Relaxed structures from a DFT study of Sn on Ge's site in Ge (Fd-3m)

They can include metastable forms and reference structures, such as a clean host or a free molecule. Learned potentials proposed many of the starting structures, and made any amorphous part.

A periodic cell (Ge255Sn), relaxed in HSE06:
256
Lattice="-11.372 11.372 11.372 11.372 -11.372 11.372 11.372 11.372 -11.372" pbc="T T T"
Ge 8.528 8.529 -8.53
Ge 7.108 7.108 -7.109
Ge 12.793 7.107 -7.107
Ge 9.95 9.951 -7.108
Ge 7.107 12.794 -7.108
Ge 14.214 5.686 -5.686
Ge 5.687 8.531 -5.689
Ge 11.373 8.529 -5.686
Ge 8.529 11.373 -5.687
Ge 5.685 14.216 -5.686
Ge 12.793 4.265 -4.264
Ge 4.267 7.11 -4.268
Ge 9.952 7.108 -4.266
Ge 12.793 9.938 -4.252
Ge 7.108 9.952 -4.265
Ge 4.264 12.795 -4.266
Ge 7.095 15.637 -4.252
Ge 5.706 5.688 -2.863
Ge 8.529 2.844 -2.843
Ge 14.215 2.844 -2.843
Ge 11.372 5.686 -2.843
Ge 8.532 8.531 -2.845
Ge 14.215 8.521 -2.835
Ge 5.687 11.375 -2.844
Ge 2.842 14.215 -2.843
Ge 5.678 17.058 -2.835
Ge 7.107 1.423 -1.421
Ge 12.794 1.427 -1.417
Ge 4.291 4.268 -1.448
Ge 9.951 4.265 -1.422
Ge 15.636 4.265 -1.422
Ge 7.111 7.11 -1.424
Ge 12.793 7.103 -1.417
Ge 4.266 9.954 -1.424
Ge 9.952 9.952 -1.421
Ge 1.421 12.794 -1.422
Ge 7.108 12.795 -1.421
Ge 4.259 15.636 -1.417
Ge 1.421 18.479 -1.422
Ge 2.919 5.762 -0.076
Ge 2.841 -0.001 0.002
Ge 8.529 0 0.001
Ge 14.214 0 0.001
Ge 5.687 2.845 0.002
Ge 11.371 2.845 0.002
Ge 17.057 2.842 -0.001
Ge 8.53 5.688 -0.001
Ge 14.215 5.684 0.002
Ge 0.001 8.531 0.002
Ge 5.706 8.549 -0.002
Ge 11.372 8.529 0
Ge 2.844 11.374 -0.001
Ge 8.537 11.38 -0.001
Ge 0.002 14.215 0.002
Ge 5.685 14.216 0
Ge 2.841 17.059 0.002
Ge 12.793 -1.421 1.422
Ge 4.291 1.395 1.425
Ge 9.951 1.421 1.422
Ge 15.636 1.422 1.421
Ge 21.296 1.396 1.418
Sn 1.422 4.265 1.421
Ge 7.111 4.265 1.421
Ge 12.793 4.265 1.422
Ge 18.476 4.265 1.422
Ge 4.29 7.134 1.418
Ge 9.951 7.108 1.421
Ge 1.421 9.954 1.422
Ge 7.12 9.964 1.421
Ge -1.422 12.794 1.422
Ge 4.264 12.794 1.422
Ge 1.421 15.637 1.422
Ge -1.422 18.479 1.421
Ge 1.421 21.319 1.421
Ge 2.844 -2.844 2.844
Ge 14.214 -2.843 2.843
Ge 0.001 -0.002 2.841
Ge 5.706 -0.02 2.844
Ge 11.372 0 2.843
Ge 17.057 0 2.842
Ge 8.53 2.842 2.844
Ge 14.215 2.845 2.841
Ge 5.687 5.684 2.841
Ge 11.371 5.684 2.841
Ge 2.841 8.531 2.842
Ge 8.529 8.529 2.842
Ge -0.002 11.374 2.845
Ge 5.686 11.373 2.842
Ge -2.843 14.216 2.843
Ge 2.841 14.215 2.841
Ge 0.002 17.059 2.841
Ge 2.919 2.767 2.918
Ge -0.076 5.762 2.918
Ge 7.109 -4.266 4.265
Ge 12.793 -4.264 4.264
Ge 4.267 -1.425 4.267
Ge 9.952 -1.423 4.264
Ge 15.636 -1.42 4.263
Ge 1.424 1.396 4.29
Ge 7.111 1.419 4.267
Ge 12.793 1.426 4.26
Ge -1.448 4.268 4.291
Ge 4.29 4.261 4.291
Ge 9.95 4.264 4.265
Ge 15.636 4.265 4.265
Ge -4.268 7.11 4.267
Ge 1.417 7.134 4.291
Ge 7.107 7.107 4.264
Ge 12.794 7.103 4.259
Ge 9.95 9.949 4.263
Ge -1.425 9.955 4.267
Ge 4.264 9.951 4.264
Ge -4.266 12.795 4.264
Ge 1.421 12.794 4.265
Ge 7.106 12.794 4.263
Ge -1.417 15.636 4.26
Ge 4.259 15.637 4.26
Ge 8.529 -5.687 5.686
Ge 14.216 -5.685 5.685
Ge 5.687 -2.846 5.688
Ge 11.373 -2.843 5.685
Ge 2.844 -0.019 5.705
Ge 8.532 -0.002 5.688
Ge 14.215 0.008 5.678
Ge 0.001 2.845 5.688
Ge 5.706 2.842 5.706
Ge 11.372 2.844 5.686
Ge -2.863 5.688 5.706
Ge 2.841 5.685 5.688
Ge 8.529 5.685 5.686
Ge 14.214 5.686 5.686
Ge -5.689 8.531 5.688
Ge -0.002 8.55 5.706
Ge 5.685 8.529 5.685
Ge 11.371 8.521 5.677
Ge -2.845 11.376 5.688
Ge 2.842 11.373 5.687
Ge 8.527 11.371 5.683
Ge -5.686 14.216 5.685
Ge 0 14.216 5.686
Ge 5.678 14.215 5.678
Ge -2.835 17.059 5.678
Ge 4.264 -4.266 7.109
Ge 9.951 -4.265 7.108
Ge 7.108 -1.422 7.109
Ge 12.793 -1.409 7.095
Ge -1.421 1.422 7.107
Ge 4.266 1.42 7.111
Ge 9.952 1.422 7.109
Ge 1.421 4.265 7.111
Ge 7.12 4.265 7.12
Ge 12.793 4.265 7.108
Ge -7.109 7.107 7.109
Ge -1.424 7.111 7.111
Ge 4.264 7.107 7.108
Ge 9.95 7.106 7.106
Ge 7.106 9.95 7.107
Ge 12.793 9.937 7.094
Ge -4.266 9.952 7.108
Ge 1.421 9.964 7.121
Ge -7.108 12.794 7.108
Ge -1.421 12.795 7.109
Ge 4.263 12.795 7.106
Ge 9.948 12.791 7.104
Ge -4.252 15.637 7.094
Ge 7.095 15.637 7.095
Ge 14.213 -8.527 8.528
Ge 5.685 -5.686 8.529
Ge 11.373 -5.688 8.528
Ge 8.529 -2.844 8.53
Ge 14.216 -2.823 8.509
Ge 0 0 8.53
Ge 5.687 -0.001 8.532
Ge 11.372 0.001 8.529
Ge -2.844 2.844 8.53
Ge 2.844 2.842 8.53
Ge 8.537 2.843 8.537
Ge -0.002 5.688 8.53
Ge 5.686 5.685 8.53
Ge 11.372 5.686 8.529
Ge -8.53 8.528 8.529
Ge -2.845 8.531 8.532
Ge 2.842 8.53 8.53
Ge 8.527 8.526 8.527
Ge -5.687 11.373 8.53
Ge -0.001 11.381 8.538
Ge 5.683 11.371 8.527
Ge 11.37 11.352 8.509
Ge 8.509 14.213 8.509
Ge 9.924 -7.111 9.924
Ge 12.796 -4.238 9.924
Ge 9.948 9.947 9.948
Ge 7.103 12.791 9.948
Ge 7.107 -4.265 9.951
Ge 4.264 -1.422 9.952
Ge 9.95 -1.421 9.951
Ge 1.421 1.422 9.951
Ge 7.108 1.422 9.952
Ge -1.422 4.265 9.951
Ge 4.264 4.265 9.951
Ge 9.955 4.265 9.955
Ge -4.266 7.107 9.952
Ge 1.421 7.108 9.951
Ge 7.106 7.106 9.951
Ge 4.263 9.95 9.951
Ge -7.108 9.951 9.951
Ge -1.422 9.952 9.952
Ge 11.297 -8.604 11.296
Ge 8.527 -5.687 11.374
Ge 5.685 -2.842 11.373
Ge 2.842 0 11.372
Ge 8.528 0.001 11.373
Ge 0.002 2.845 11.371
Ge 5.685 2.844 11.372
Ge -2.843 5.686 11.372
Ge 2.841 5.684 11.372
Ge 8.529 5.686 11.372
Ge -5.686 8.528 11.373
Ge 0 8.529 11.372
Ge 5.678 8.521 11.372
Ge 11.37 8.528 11.371
Ge 8.509 11.353 11.37
Ge 4.264 -4.264 12.794
Ge 9.924 -4.238 12.797
Ge 1.421 -1.421 12.793
Ge 7.094 -1.408 12.793
Ge -1.417 1.427 12.794
Ge 4.259 1.427 12.793
Ge -4.265 4.265 12.794
Ge 1.421 4.265 12.793
Ge 7.107 4.265 12.793
Ge -7.108 7.107 12.794
Ge -1.417 7.103 12.793
Ge 4.26 7.103 12.794
Ge -4.251 9.937 12.794
Ge 7.095 9.938 12.794
Ge 8.527 -8.527 14.214
Ge 5.684 -5.684 14.216
Ge 2.842 -2.843 14.214
Ge 8.509 -2.822 14.217
Ge 0 0 14.215
Ge 5.677 0.009 14.215
Ge -2.843 2.844 14.215
Ge 2.84 2.845 14.215
Ge -5.686 5.686 14.215
Ge 0.002 5.684 14.216
Ge 5.686 5.686 14.215
Ge -2.835 8.521 14.216
Ge 4.263 -1.42 15.636
Ge 1.421 1.421 15.636
Ge -1.422 4.264 15.636
Ge 4.264 4.265 15.636
Ge 2.842 0 17.057
Ge -0.002 2.842 17.057
Ge 1.421 4.264 18.476
Ge 1.417 1.395 21.296

A periodic cell (Ge255Sn), relaxed in r2SCAN:
256
Lattice="-11.352 11.352 11.352 11.352 -11.352 11.352 11.352 11.352 -11.352" pbc="T T T"
Ge 8.513 8.513 -8.515
Ge 7.096 7.095 -7.096
Ge 12.771 7.095 -7.095
Ge 9.933 9.933 -7.095
Ge 7.095 12.772 -7.095
Ge 14.189 5.676 -5.676
Ge 5.677 8.516 -5.679
Ge 11.352 8.513 -5.676
Ge 8.514 11.353 -5.677
Ge 5.675 14.191 -5.675
Ge 12.77 4.257 -4.257
Ge 4.259 7.098 -4.261
Ge 9.934 7.095 -4.258
Ge 15.608 7.093 -4.255
Ge 7.095 9.934 -4.258
Ge 4.256 12.772 -4.258
Ge 4.255 18.447 -4.255
Ge 12.77 9.92 -4.244
Ge 7.081 15.609 -4.244
Ge 5.696 5.678 -2.858
Ge 8.514 2.839 -2.838
Ge 14.189 2.838 -2.838
Ge 11.352 5.676 -2.838
Ge 8.517 8.516 -2.84
Ge 14.19 8.506 -2.829
Ge 5.677 11.355 -2.84
Ge 2.837 14.19 -2.838
Ge 5.667 17.028 -2.829
Ge 7.094 1.419 -1.418
Ge 12.771 1.424 -1.414
Ge 4.284 4.261 -1.446
Ge 9.933 4.257 -1.419
Ge 15.608 4.257 -1.419
Ge 7.098 7.098 -1.421
Ge 12.77 7.09 -1.414
Ge 4.259 9.937 -1.421
Ge 9.934 9.934 -1.419
Ge 1.419 12.771 -1.419
Ge 7.096 12.772 -1.419
Ge 4.252 15.608 -1.414
Ge 1.418 18.447 -1.419
Ge 2.915 5.753 -0.077
Ge 2.836 -0.001 0.002
Ge 8.514 0 0.001
Ge 14.189 0 0.001
Ge 5.677 2.84 0.002
Ge 11.351 2.84 0.002
Ge 17.026 2.837 -0.001
Ge 8.515 5.677 -0.001
Ge 14.19 5.674 0.002
Ge 0.001 8.515 0.002
Ge 5.696 8.535 -0.002
Ge 11.352 8.514 0
Ge 2.839 11.353 -0.001
Ge 8.522 11.36 0
Ge 0.002 14.19 0.002
Ge 5.675 14.19 0.001
Ge 2.835 17.028 0.002
Ge 12.77 -1.419 1.419
Ge 4.284 1.392 1.423
Ge 9.933 1.419 1.419
Ge 15.608 1.419 1.419
Ge 21.257 1.392 1.415
Sn 1.418 4.257 1.419
Ge 7.098 4.257 1.419
Ge 12.77 4.257 1.419
Ge 18.443 4.257 1.419
Ge 4.284 7.122 1.415
Ge 9.933 7.095 1.419
Ge 1.418 9.937 1.419
Ge 7.108 9.946 1.419
Ge -1.42 12.771 1.419
Ge 4.257 12.771 1.419
Ge 1.418 15.609 1.419
Ge -1.42 18.447 1.419
Ge 1.418 21.281 1.419
Ge 2.839 -2.839 2.84
Ge 14.189 -2.838 2.838
Ge 0.001 -0.001 2.836
Ge 5.696 -0.021 2.84
Ge 11.352 0 2.838
Ge 17.027 0 2.837
Ge 8.515 2.837 2.84
Ge 14.19 2.84 2.836
Ge 5.677 5.674 2.836
Ge 11.351 5.674 2.836
Ge 2.836 8.515 2.837
Ge 8.514 8.514 2.837
Ge -0.002 11.353 2.84
Ge 5.676 11.353 2.837
Ge -2.839 14.19 2.838
Ge 2.835 14.19 2.836
Ge 0.002 17.028 2.836
Ge 2.915 2.76 2.916
Ge -0.078 5.754 2.916
Ge 7.096 -4.259 4.257
Ge 12.771 -4.257 4.257
Ge 4.259 -1.423 4.26
Ge 9.934 -1.42 4.257
Ge 15.608 -1.418 4.256
Ge 1.422 1.392 4.284
Ge 7.098 1.416 4.26
Ge 12.77 1.424 4.252
Ge -1.447 4.261 4.284
Ge 4.284 4.253 4.284
Ge 9.933 4.257 4.257
Ge 15.608 4.257 4.257
Ge -4.261 7.098 4.26
Ge 1.414 7.122 4.284
Ge 7.094 7.094 4.257
Ge 12.771 7.09 4.252
Ge -1.422 9.937 4.26
Ge 4.256 9.933 4.257
Ge 9.933 9.932 4.256
Ge -4.259 12.772 4.257
Ge 1.418 12.771 4.258
Ge 7.093 12.771 4.256
Ge -1.415 15.609 4.252
Ge 4.252 15.609 4.252
Ge 8.513 -5.677 5.676
Ge 14.191 -5.675 5.675
Ge 5.677 -2.841 5.678
Ge 11.352 -2.838 5.676
Ge 2.839 -0.021 5.697
Ge 8.517 -0.002 5.678
Ge 14.19 0.008 5.668
Ge 0.001 2.84 5.678
Ge 5.696 2.836 5.697
Ge 11.352 2.838 5.676
Ge -2.859 5.678 5.697
Ge 2.836 5.674 5.678
Ge 8.514 5.675 5.676
Ge 14.189 5.676 5.676
Ge -5.68 8.516 5.678
Ge -0.002 8.535 5.697
Ge 5.675 8.513 5.675
Ge 11.351 8.506 5.668
Ge -2.84 11.355 5.678
Ge 2.837 11.353 5.677
Ge 8.512 11.35 5.673
Ge -5.676 14.191 5.676
Ge 0 14.19 5.676
Ge 5.667 14.19 5.668
Ge -2.83 17.028 5.668
Ge 9.933 -4.258 7.095
Ge 7.095 -1.42 7.096
Ge 12.77 -1.406 7.082
Ge -1.419 1.42 7.095
Ge 4.259 1.416 7.099
Ge 9.934 1.419 7.097
Ge 1.418 4.257 7.099
Ge 7.108 4.257 7.108
Ge 12.77 4.257 7.095
Ge -1.422 7.098 7.099
Ge 4.256 7.094 7.095
Ge 9.933 7.093 7.094
Ge -4.259 9.934 7.096
Ge 1.418 9.946 7.108
Ge 7.093 9.932 7.094
Ge 12.77 9.92 7.082
Ge -7.096 12.771 7.095
Ge -1.419 12.772 7.097
Ge 4.255 12.771 7.094
Ge 9.93 12.768 7.091
Ge -4.244 15.609 7.082
Ge 7.081 15.609 7.082
Ge 14.188 -8.512 8.513
Ge 5.675 -5.677 8.514
Ge 11.353 -5.678 8.513
Ge 8.514 -2.839 8.515
Ge 14.191 -2.817 8.494
Ge 0 0 8.515
Ge 5.677 -0.002 8.517
Ge 11.352 0.001 8.514
Ge -2.839 2.839 8.515
Ge 2.839 2.837 8.515
Ge 8.522 2.838 8.523
Ge -0.002 5.677 8.515
Ge 5.676 5.675 8.515
Ge 11.352 5.676 8.514
Ge -8.515 8.513 8.514
Ge -2.84 8.516 8.517
Ge 2.837 8.514 8.515
Ge 8.512 8.511 8.512
Ge 11.35 11.331 8.494
Ge -5.677 11.353 8.515
Ge -0.001 11.36 8.523
Ge 5.672 11.35 8.512
Ge 8.493 14.188 8.494
Ge 9.905 -7.099 9.906
Ge 7.095 -4.258 9.934
Ge 12.774 -4.23 9.906
Ge 4.256 -1.42 9.935
Ge 9.933 -1.419 9.934
Ge 1.419 1.419 9.933
Ge 7.096 1.419 9.935
Ge -1.42 4.257 9.933
Ge 4.257 4.257 9.933
Ge 9.937 4.257 9.938
Ge -4.259 7.095 9.935
Ge 1.418 7.095 9.933
Ge 7.093 7.093 9.933
Ge -7.096 9.933 9.934
Ge -1.419 9.934 9.935
Ge 4.255 9.932 9.933
Ge 9.93 9.929 9.931
Ge 7.091 12.768 9.931
Ge 11.274 -8.592 11.275
Ge 8.512 -5.678 11.354
Ge 5.675 -2.838 11.353
Ge 2.837 0 11.352
Ge 8.513 0.001 11.353
Ge 0.002 2.84 11.352
Ge 5.675 2.838 11.352
Ge -2.839 5.676 11.353
Ge 2.835 5.674 11.352
Ge 8.513 5.676 11.352
Ge -5.676 8.513 11.353
Ge 0 8.514 11.353
Ge 5.667 8.506 11.352
Ge 11.35 8.513 11.351
Ge 8.493 11.331 11.35
Ge 4.256 -4.257 12.771
Ge 9.905 -4.23 12.775
Ge 1.418 -1.419 12.771
Ge 7.081 -1.406 12.771
Ge -1.415 1.424 12.772
Ge 4.252 1.424 12.771
Ge -4.258 4.257 12.771
Ge 1.418 4.257 12.771
Ge 7.094 4.257 12.771
Ge -7.095 7.095 12.771
Ge -1.415 7.09 12.771
Ge 4.252 7.09 12.772
Ge -4.244 9.92 12.771
Ge 7.081 9.92 12.771
Ge 8.512 -8.512 14.188
Ge 5.674 -5.675 14.192
Ge 2.837 -2.838 14.19
Ge 8.493 -2.817 14.192
Ge 0 0 14.19
Ge 5.667 0.008 14.191
Ge -2.839 2.838 14.19
Ge 2.835 2.84 14.191
Ge -5.677 5.676 14.19
Ge 0.002 5.674 14.191
Ge 5.675 5.676 14.19
Ge -2.83 8.506 14.191
Ge 4.255 -1.418 15.609
Ge 1.418 1.419 15.609
Ge -1.42 4.257 15.609
Ge 4.257 4.257 15.609
Ge 2.837 0 17.028
Ge -0.002 2.837 17.027
Ge 1.418 4.257 18.444
Ge 1.414 1.392 21.258
